Relaxed structures: amorphous In61Si20Mg19 oxide

A learned potential made each cell by melting and quenching, and DFT then relaxed it at 0 K.

A cell of the glass, with its volume free (In24Mg8O60Si8), relaxed in r2SCAN+rVV10:
100
Lattice="10.8491 0 0 0 10.8491 0 0 0 10.8491" pbc="T T T"
O 0.411 5.872 0.049
Si 2.082 1.496 0.229
O 9.285 0.038 0.332
O 7.465 5.36 0.332
O 6.893 8.938 0.373
O 2.072 3.129 0.502
O 9.327 7.665 0.573
In 2.334 6.881 0.696
O 6.077 0.877 0.834
O 5.25 3.673 1.017
Mg 7.442 7.185 1.083
O 10.124 2.776 1.217
O 4.509 6.723 1.232
Si 4.534 0.668 1.34
O 1.639 0.583 1.489
In 7.321 3.609 1.457
In 7.706 10.425 1.529
O 4.242 9.961 1.665
In 0.36 4.421 1.849
In 3.453 3.661 2.198
O 2.2 5.378 2.201
O 1.305 8.059 2.192
Mg 10.181 7.829 2.388
Mg 2.293 9.775 2.448
In 0.065 1.461 2.578
O 4.097 1.619 2.596
Si 4.884 6.541 2.832
O 10.15 5.88 2.87
O 6.47 6.955 2.886
O 8.511 8.841 2.934
O 8.103 0.823 3.139
O 1.316 3.047 3.332
O 8.23 3.369 3.319
O 4.702 5.004 3.356
Mg 1.955 6.777 3.615
O 3.863 7.516 3.641
O 0.124 10.587 3.658
Si 7.711 2.041 4.182
O 2.911 10.313 4.344
In 9.101 10.209 4.446
O 6.128 2.194 4.476
In 9.2 5.12 4.523
In 7.25 7.873 4.615
In 4.256 1.09 4.668
Mg 5.34 4.032 4.878
O 1.514 8.079 5.132
O 7.251 4.879 5.189
O 9.087 7.114 5.236
O 1.979 5.605 5.298
O 3.65 2.918 5.399
In 1.582 3.49 5.449
In 3.902 8.709 5.438
O 8.615 1.633 5.48
O 7.381 9.827 5.491
In 1.06 10.245 5.57
O 10.428 4.102 5.803
O 5.646 7.716 5.909
O 0.806 1.532 6.145
O 4.837 10.562 6.165
Si 1.767 6.89 6.255
O 10.019 9.625 6.328
O 5.365 4.63 6.736
Si 6.949 4.898 6.796
In 9.732 2.659 7.087
O 3.1 7.459 7.056
In 9.477 7.584 7.231
In 8.213 10.702 7.23
O 0.648 6.893 7.425
O 2.044 10.111 7.422
Mg 4.121 3.353 7.49
O 7.463 6.272 7.479
O 7.849 3.756 7.589
Si 4.961 0.079 7.746
O 2.142 3.44 7.727
In 1.855 1.282 7.935
In 6.189 7.882 7.909
O 3.977 1.335 8.045
O 6.433 0.711 8.159
O 9.416 1.06 8.341
O 8.122 8.874 8.343
In 1.974 8.466 8.628
O 4.851 9.54 8.602
O 10.33 3.546 9.123
O 5.162 3.626 9.118
O 9.433 6.348 9.079
In 1.387 4.334 9.447
In 8.453 4.554 9.452
O 0.067 8.378 9.624
O 5.581 7.057 9.653
O 1.095 1.237 9.838
In 6.063 1.994 9.817
O 2.918 5.617 9.937
Mg 9.074 9.344 10.062
Mg 9.768 1.736 10.228
Si 10.275 7.016 10.27
In 4.985 5.228 10.377
O 7.899 2.714 10.479
O 2.828 8.596 10.468
In 4.883 8.734 10.735
O 3.679 1.125 10.846

A cell of the glass, with its volume free (In24Mg7O59Si8), relaxed in r2SCAN+rVV10:
98
Lattice="10.7116 0 0 0 10.7116 0 0 0 10.7116" pbc="T T T"
O 6.224 1.91 0.043
O 7.369 4.407 0.305
In 0.41 7.454 0.287
O 9.817 2.348 0.461
O 7.358 7.147 0.742
Si 3.03 2.617 0.795
O 7.985 9.853 0.802
O 0.021 9.64 0.942
In 3.875 8.322 0.959
O 1.664 3.451 1.178
O 4.217 3.67 1.184
Mg 8.564 5.713 1.437
O 4.748 6.383 1.438
O 5.115 9.867 1.522
O 2.992 1.238 1.577
Mg 1.557 10.643 1.604
In 6.32 3.187 1.781
In 2.69 5.32 1.788
O 2.069 7.492 1.782
Si 9.705 2.389 2.116
O 9.757 7.329 2.054
O 9.821 4.072 2.466
O 8.221 1.998 2.602
In 8.899 9.291 2.619
O 0.172 1.474 2.793
O 6.636 5.086 2.833
In 4.348 0.446 2.964
Si 5.296 5.969 2.963
O 2.559 9.809 3.104
O 5.696 2.018 3.36
O 1.218 5.498 3.355
In 0.688 7.653 3.385
O 3.929 5.214 3.559
Si 10.606 4.699 3.773
O 5.266 7.302 3.871
O 7.312 9.87 3.857
O 10.321 9.298 4.092
Mg 7.3 1.105 4.24
O 3.179 1.869 4.212
O 9.739 5.929 4.428
In 1.24 1.796 4.628
Si 2.622 9.532 4.7
O 0.061 3.572 4.9
O 2.133 7.956 5.003
In 6.231 8.627 5.118
O 4.182 9.781 5.137
In 4.685 2.789 5.197
In 3.752 6.374 5.434
O 1.609 10.503 5.489
O 7.849 7.22 5.704
O 5.829 1.131 5.772
O 8.643 1.175 5.798
Si 8.879 6.004 5.796
Mg 10.253 10.494 5.776
O 4.92 4.651 5.92
O 8.174 4.572 6.116
O 0.414 1.662 6.616
O 5.14 7.366 6.641
In 9.478 2.926 6.657
Mg 4.216 0.306 6.77
O 2.373 6.313 7.034
In 0.913 7.737 7.043
O 6.813 9.41 7.023
O 9.859 6.341 7.106
O 10.104 9.109 7.08
O 3.641 2.141 7.159
In 7.138 0.772 7.348
In 6.327 4.95 7.317
In 8.335 8.166 7.62
O 3.088 9.637 7.927
O 6.803 2.913 8.012
In 1.808 2.034 8.111
In 5.01 8.652 8.263
O 1.483 4.016 8.534
O 5.336 0.327 8.589
O 9.48 3.655 8.649
O 7.32 6.311 8.556
Mg 9.112 5.556 8.82
In 2.971 5.561 8.859
O 8.488 0.8 8.973
In 4.928 2.427 8.968
O 4.877 4.638 8.983
O 1.036 0.243 9.076
O 1.187 8.258 9.13
Si 2.065 9.665 9.209
O 4.273 7.26 9.704
O 9.024 8.377 9.654
O 6.425 8.927 9.772
O 3.077 2.255 9.917
In 8.025 2.694 9.856
In 9.851 10.471 10.006
In 0.403 4.053 10.305
In 5.941 5.934 10.349
O 9.887 5.732 10.566
O 1.86 5.778 10.588
Si 7.695 8.488 10.646
O 2.7 9.744 10.68
Mg 6.03 10.681 10.662

A cell of the glass, with its volume free (In24Mg7O59Si8), relaxed in r2SCAN+rVV10:
98
Lattice="10.9528 0 0 0 10.9528 0 0 0 10.9528" pbc="T T T"
O 1.033 1.434 0.067
O 10.733 6.155 0.224
O 1.824 7.833 0.408
Mg 10.733 8.103 0.399
In 7.486 0.907 0.848
In 6.814 4.014 0.795
O 0.277 9.946 0.885
O 8.531 5.122 1.128
In 1.823 5.867 1.08
In 2.358 9.685 1.191
O 3.745 0.313 1.29
O 7.07 8.686 1.266
In 10.436 0.866 1.447
O 1.807 3.716 1.435
O 3.867 5.898 1.407
In 3.401 2.392 1.497
O 5.192 3.482 1.907
O 8.784 2.301 1.983
O 9.49 7.849 2.037
O 8.709 10.536 2.095
Si 8.341 8.931 2.264
O 6.355 1.029 2.66
Mg 9.602 5.927 2.856
O 0.614 1.571 2.999
O 0.698 5.812 3.024
Mg 4.773 10.941 2.953
In 0.862 3.632 3.276
In 4.402 6.138 3.287
O 1.817 9.695 3.263
O 4.381 9.09 3.399
Si 8.721 2.824 3.547
O 3.597 1.565 3.665
O 9.86 3.932 3.746
O 7.364 3.716 3.842
Mg 7.54 0.096 3.893
In 5.528 2.674 3.861
O 7.915 9.054 3.877
O 6.138 6.874 4.04
Si 2.966 8.961 4.173
In 1.772 0.662 4.364
O 2.836 7.361 4.353
O 8.668 1.531 4.551
O 4.923 4.61 4.719
O 8.793 6.24 4.673
O 1.952 4.066 4.967
In 5.978 8.635 5.039
O 5.845 10.673 4.956
In 1.343 6.069 5.098
In 6.992 5.368 5.205
In 9.108 8.077 5.475
O 2.859 10.016 5.486
O 0.378 1.362 5.818
O 5.401 2.22 5.921
O 0.155 7.505 5.919
Mg 9.476 0.827 6.143
In 3.655 3.791 6.236
In 4.383 0.383 6.306
O 9.787 9.854 6.422
O 4.683 7.967 6.605
O 2.897 5.817 6.677
O 7.42 8.56 6.73
O 2.742 1.813 6.767
Si 1.205 1.478 7.219
In 0.603 8.945 7.331
O 6.927 5.88 7.368
Si 3.521 7.119 7.392
O 8.28 0.906 7.775
In 6.268 2.209 7.921
O 1.157 10.931 7.859
O 4.796 3.749 7.967
Mg 6.145 7.613 7.996
O 2.356 8.085 7.986
O 7.883 3.59 8.062
O 5.147 0.456 8.222
O 0.454 2.455 8.285
In 8.442 9.753 8.287
Si 7.428 5.049 8.669
O 4.355 6.758 8.775
O 10.324 9.035 9.13
In 9.117 2.268 9.267
O 8.732 5.689 9.425
O 7.031 8.622 9.482
In 4.211 4.74 9.659
O 6.316 5.034 9.912
Mg 3.146 8.094 9.886
In 0.527 10.728 9.865
O 2.222 5.088 9.978
O 2.602 10.074 10.014
In 4.187 0.459 10.087
In 1.342 3.243 10.151
O 3.648 2.554 10.336
O 7.161 2.434 10.398
O 10.147 3.71 10.409
O 9.345 0.594 10.475
Si 9.539 5.187 10.769
O 6.137 10.701 10.778
O 4.717 8.55 10.919
Si 6.211 9.054 10.858

A cell of the glass, with its volume free (In24Mg8O60Si8), relaxed in r2SCAN+rVV10:
100
Lattice="10.7419 0 0 0 10.7419 0 0 0 10.7419" pbc="T T T"
In 3.992 0.141 0.024
O 8.58 1.763 0.091
In 1.291 8.44 0.457
O 1.139 1.973 0.563
Si 2.544 2.871 0.593
O 5.454 4.167 0.637
O 10.379 4.894 0.626
O 5.038 9.232 0.623
In 6.912 8.474 0.811
O 10.492 9.938 0.835
In 6.596 2.376 0.87
O 3.657 1.872 1.238
In 9.907 2.979 1.166
O 2.539 9.938 1.262
Mg 6.994 5.466 1.382
O 2.252 4.167 1.538
O 2.695 7.025 1.519
Mg 1.1 5.875 1.562
O 5.536 6.853 1.848
Mg 1.186 0.507 1.9
O 7.998 3.7 1.969
O 10.579 7.735 1.966
O 8.249 9.638 2.023
In 4.127 5.265 2.067
In 3.929 8.508 2.328
O 5.979 1.099 2.371
Si 9.879 9.24 2.44
O 7.874 6.556 2.864
O 10.527 2.595 3.11
O 0.094 10.371 3.228
Mg 6.958 10.508 3.346
In 4.28 1.692 3.35
O 6.121 4.397 3.493
O 2.246 1.263 3.587
In 1.561 3.5 3.635
O 3.608 3.685 3.603
Si 7.604 3.78 3.569
O 0.947 5.66 3.609
O 5.499 9.085 3.657
In 9.708 6.488 3.811
In 6.182 6.885 4.022
O 9.414 8.591 4.004
O 4.164 6.215 4.112
O 2.612 8.656 4.066
O 7.699 2.3 4.279
O 8.744 4.581 4.449
In 1.634 10.34 4.7
In 2.321 6.759 4.861
In 9.67 2.597 5.107
O 4.965 2.036 5.348
In 4.722 4.201 5.317
O 7.017 10.595 5.365
O 0.653 3.672 5.577
In 8.379 8.951 5.727
In 5.164 9.522 5.8
O 6.223 5.407 5.938
O 6.569 7.953 5.911
O 9.363 6.802 5.977
O 9.549 0.777 6.089
O 3.409 10.602 6.084
O 2.9 4.86 6.243
In 6.891 1.829 6.304
Mg 8.147 5.248 6.357
O 1.619 7.44 6.693
O 0.929 10.257 6.688
O 8.477 3.324 6.844
Si 1.646 3.977 6.834
O 4.097 8.058 7.248
Si 10.236 10.717 7.3
In 3.948 1.497 7.381
O 2.058 2.515 7.377
In 5.672 6.729 7.476
O 9.43 9.274 7.529
In 10.511 7.398 7.596
O 5.358 2.957 7.741
In 2.573 9.423 7.729
O 0.999 5.02 7.93
O 5.466 10.458 7.906
O 7.616 6.381 8.058
O 7.65 1.051 8.168
In 2.631 6.452 8.449
O 10.381 0.719 8.744
In 8.785 2.688 8.817
O 4.488 5.757 8.858
Si 6.573 0.154 9.011
O 2.85 0.39 8.997
Mg 1.334 1.863 9.141
O 1.38 8.292 9.103
O 9.802 6.051 9.156
O 10.677 3.375 9.4
Mg 4.802 3.928 9.423
Si 8.157 5.863 9.473
O 2.958 3.179 9.823
O 7.816 4.313 9.768
Si 0.236 4.968 9.752
O 7.469 9.808 9.847
O 5.76 1.153 10.066
O 1.521 5.874 10.19
Mg 9.22 10.679 10.328
O 7.682 6.733 10.731

A cell of the glass, with its volume free (In24Mg7O59Si8), relaxed in r2SCAN+rVV10:
98
Lattice="10.732 0 0 0 10.732 0 0 0 10.732" pbc="T T T"
O 9.971 6.119 0.064
O 5.183 9.148 0.149
O 3.896 6.81 0.204
In 3.799 2.76 0.322
In 0.031 3.864 0.422
O 0.319 9.391 0.425
Mg 8.19 6.751 0.486
O 7.165 5.149 0.727
Mg 6.989 9.506 0.856
O 2.831 10.005 0.891
Mg 5.294 5.851 1.228
In 8.304 1.777 1.277
O 1.434 5.386 1.345
Si 1.353 9.963 1.512
O 6.55 7.42 1.722
In 0.269 7.105 1.842
O 9.53 3.36 1.954
O 3.633 1.951 2.223
In 4.365 9.263 2.158
O 1.191 0.684 2.302
O 9.04 10.693 2.317
O 9.004 7.002 2.364
O 4.415 4.701 2.489
O 6.13 10.326 2.472
O 1.132 8.875 2.745
O 7.025 2.498 2.777
Si 7.497 6.948 2.956
In 2.426 4.797 3.117
Si 2.427 1.318 3.313
O 3.844 7.672 3.259
In 5.443 1.37 3.487
O 7.197 5.471 3.623
Mg 10.408 0.298 3.724
O 3.581 0.16 3.803
O 1.868 2.835 3.756
In 7.811 9.891 3.776
In 8.493 3.658 3.853
O 1.123 6.539 3.908
O 7.244 7.953 4.179
In 5.232 4.857 4.423
In 2.382 8.282 4.506
O 9.35 1.856 4.618
O 10.498 4.469 4.627
O 1.386 0.689 4.813
O 3.255 5.078 4.993
O 5.464 2.82 5.065
O 6.712 0.216 5.195
Si 0.217 5.931 5.162
O 9.443 10.006 5.159
In 0.399 2.603 5.4
O 9.683 6.924 5.352
In 7.668 6.451 5.818
O 8.089 4.395 5.925
O 5.659 6.073 6.082
O 3.656 8.972 6.166
O 1.181 8.753 6.309
In 8.482 0.77 6.413
In 2.514 0.135 6.516
O 1.103 5.869 6.525
In 5.591 9.666 6.453
Si 5.371 2.309 6.636
O 4.475 0.948 6.651
O 7.456 8.34 6.679
In 9.833 8.603 6.659
In 2.725 4.423 6.834
O 1.789 2.633 6.941
O 9.878 2.121 7.329
O 6.857 2.048 7.383
O 4.648 3.539 7.426
In 2.289 7.594 7.669
In 8.549 3.652 7.789
In 5.356 5.487 8.028
O 9.198 10.096 8.055
O 9.385 7.048 8.221
O 3.323 5.815 8.257
O 6.157 10.133 8.356
O 1.931 0.269 8.508
In 7.489 8.59 8.7
In 0.874 2.054 8.754
O 7.19 4.861 8.814
O 10.231 4.509 8.913
O 3.503 8.636 8.999
Si 10.351 6.161 9.178
O 1.13 6.74 9.244
O 5.831 7.229 9.178
Mg 6.4 1.105 9.332
Mg 3.455 10.475 9.745
O 4.571 1.289 9.967
Si 4.582 7.931 9.99
In 9.6 10.389 10.125
O 7.352 2.74 10.219
O 1.98 3.525 10.162
Mg 2.509 5.614 10.188
Si 6.714 4.198 10.271
O 5.061 4.318 10.319
O 10.343 1.741 10.385
O 8.346 8.533 10.53
O 7.692 0.32 10.634

A cell of the glass, with its volume free (In24Mg8O60Si8), relaxed in r2SCAN+rVV10:
100
Lattice="10.8389 0 0 0 10.8389 0 0 0 10.8389" pbc="T T T"
O 0.956 2.571 0.149
O 6.761 7.408 0.067
O 10.378 7.29 0.297
O 8.69 9.453 0.352
O 1.86 5.003 0.577
O 6.302 9.939 0.741
O 4.016 1.052 0.846
Si 7.353 8.671 0.848
Mg 0.655 8.73 0.903
In 7.791 0.559 1.145
O 9.51 1.714 1.211
Mg 0.349 0.737 1.338
Si 1.282 3.691 1.348
In 4.29 9.785 1.285
O 6.728 2.283 1.462
O 4.882 4.479 1.609
O 2.404 9.082 1.578
In 3.374 5.96 1.741
In 9.94 5.98 1.663
In 8.429 3.36 1.995
Mg 6.306 6.373 2.018
O 10.719 4.097 2.099
In 4.769 2.476 2.163
O 8.04 5.387 2.177
O 4.683 7.538 2.188
O 7.561 8.183 2.381
O 2.332 3.17 2.51
O 10.695 9.573 2.488
O 0.757 0.961 3.286
O 2.085 6.538 3.288
O 7.797 10.831 3.266
O 4.622 9.972 3.405
In 3.148 8.389 3.506
O 9.96 6.779 3.592
Mg 9.148 8.655 3.6
Si 0.509 10.27 3.822
O 6.176 5.778 3.91
O 5.538 2.337 4.113
O 8.379 3.343 4.102
In 6.431 9.326 4.055
In 1.444 2.594 4.431
In 8.235 5.529 4.379
O 1.84 9.677 4.568
In 7.654 1.487 4.707
In 0.683 6.038 4.772
O 10.129 9.912 4.888
O 7.762 7.985 5
O 4.297 7.268 5.125
Si 5.235 5.935 5.184
Si 4.702 2.897 5.38
O 4.309 4.536 5.362
O 3.293 2.107 5.502
O 0.593 4.124 5.484
O 6.772 10.585 5.836
O 0.825 1.327 6.05
O 9.305 5.844 6.14
O 1.242 7.288 6.299
Mg 2.743 0.439 6.518
O 8.867 1.696 6.493
O 6.225 5.863 6.499
In 0.146 9.078 6.556
O 4.359 9.89 6.617
O 5.695 2.801 6.675
In 3.18 8.067 6.733
Si 10.384 1.384 7.032
In 7.933 7.281 6.987
Mg 10.141 4.329 7.122
Si 5.899 10.025 7.099
O 1.964 9.657 7.352
In 5.147 4.553 7.787
O 6.401 8.591 7.794
O 10.448 10.806 7.773
O 4.028 6.671 7.997
O 9.567 8.43 7.995
O 8.243 3.852 8.083
In 7.272 2.001 8.157
O 10.66 2.543 8.207
O 6.061 0.291 8.279
O 2.761 1.104 8.629
O 0.676 5.041 8.619
O 8.554 6.284 8.857
In 1.747 2.927 8.975
O 3.451 4.089 8.99
In 10.517 6.869 9.12
Si 7.948 4.864 9.334
O 6.347 5.228 9.407
In 2.483 5.978 9.37
In 2.098 9.916 9.389
In 9.438 10.099 9.395
O 5.698 2.732 9.473
In 5.249 7.679 9.484
O 1.529 7.845 9.464
In 4.629 0.979 9.673
O 8.448 1.081 9.67
O 4.132 9.575 9.889
Mg 9.74 2.52 10.187
Mg 5.002 4.332 10.519
O 8.746 4.219 10.608
O 4.122 6.287 10.607
O 0.441 10.374 10.56
